Relaxed structures from a DFT study of a free-standing (100) film of 8 cation layers cut from non-polar orthorhombic (Pbcn) ZrO2; indexed on a 5.0 × 5.6 × 5.2 Å cell, bare

They can include metastable forms, forms that only their symmetry keeps from distorting, and reference structures, such as a clean host or a free molecule. Many lattices were held, and may come from another functional. Learned potentials proposed many of the starting structures, and made any amorphous part.

A film (32 O and 16 Zr atoms), relaxed in r2SCAN+rVV10:
48
Lattice="5.183 0 0 0 5.615 0 0 0 33.1" pbc="T T F"
O 0.158 0.331 7.001
O 2.75 5.298 7.001
Zr 3.838 0.989 8.054
Zr 1.246 4.641 8.056
O 5.087 2.691 8.869
O 2.496 2.941 8.87
O 2.369 0.105 9.439
O 4.961 5.526 9.439
Zr 1.198 1.706 10.263
Zr 3.789 3.926 10.263
O 3.048 2.17 11.283
O 0.457 3.463 11.282
O 0.512 0.701 11.902
O 3.104 4.932 11.902
Zr 3.86 1.14 12.877
Zr 1.268 4.492 12.877
O 4.957 2.488 14.001
O 2.365 3.148 14.002
O 2.421 0.332 14.153
O 5.013 5.302 14.153
Zr 1.228 1.654 15.253
Zr 3.819 3.983 15.253
O 2.974 2.203 16.312
O 0.383 3.433 16.313
O 0.382 0.626 16.787
O 2.974 5.011 16.787
Zr 3.817 1.175 17.847
Zr 1.226 4.462 17.847
O 5.008 2.494 18.948
O 2.417 3.14 18.947
O 2.363 0.34 19.098
O 4.954 5.295 19.099
Zr 1.263 1.684 20.223
Zr 3.855 3.949 20.222
O 3.098 2.125 21.198
O 0.506 3.509 21.198
O 0.45 0.656 21.818
O 3.042 4.978 21.817
Zr 3.781 1.119 22.837
Zr 1.19 4.514 22.837
O 4.953 2.72 23.661
O 2.361 2.913 23.661
O 2.487 0.134 24.23
O 5.079 5.5 24.231
Zr 1.237 1.834 25.045
Zr 3.828 3.798 25.046
O 2.741 2.493 26.099
O 0.149 3.14 26.099

A film (32 O and 16 Zr atoms), relaxed in r2SCAN+rVV10:
48
Lattice="5.183 0 0 0 5.615 0 0 0 33.3" pbc="T T F"
O 2.756 1.092 7.019
O 2.336 3.899 7.019
Zr 3.444 2.683 8.058
Zr 1.648 5.49 8.058
O 5.173 1.113 8.804
O 5.102 3.92 8.804
O 2.512 1.443 9.506
O 2.58 4.25 9.506
Zr 0.973 2.715 10.26
Zr 4.118 5.523 10.26
O 4.808 1.658 11.33
O 0.283 4.466 11.329
O 2.898 0.026 11.959
O 2.192 2.834 11.959
Zr 3.592 1.806 13.021
Zr 1.496 4.614 13.021
O 5.173 0.264 13.889
O 5.099 3.072 13.889
O 2.518 0.585 14.408
O 2.57 3.392 14.408
Zr 1.01 1.847 15.273
Zr 4.076 4.655 15.273
O 4.816 0.802 16.355
O 0.272 3.609 16.355
O 2.224 2.001 16.948
O 2.863 4.809 16.947
Zr 3.602 0.956 18.029
Zr 1.485 3.763 18.029
O 5.11 2.218 18.895
O 5.162 5.026 18.895
O 2.582 2.538 19.413
O 2.507 5.346 19.414
Zr 1.001 0.997 20.281
Zr 4.088 3.804 20.281
O 0.307 2.777 21.343
O 4.785 5.584 21.344
O 2.216 1.145 21.973
O 2.874 3.954 21.972
Zr 3.565 0.09 23.042
Zr 1.527 2.897 23.042
O 5.105 1.36 23.796
O 5.171 4.167 23.796
O 2.584 1.693 24.497
O 2.509 4.5 24.497
Zr 0.853 0.124 25.244
Zr 4.24 2.931 25.244
O 0.174 1.721 26.281
O 4.919 4.528 26.281
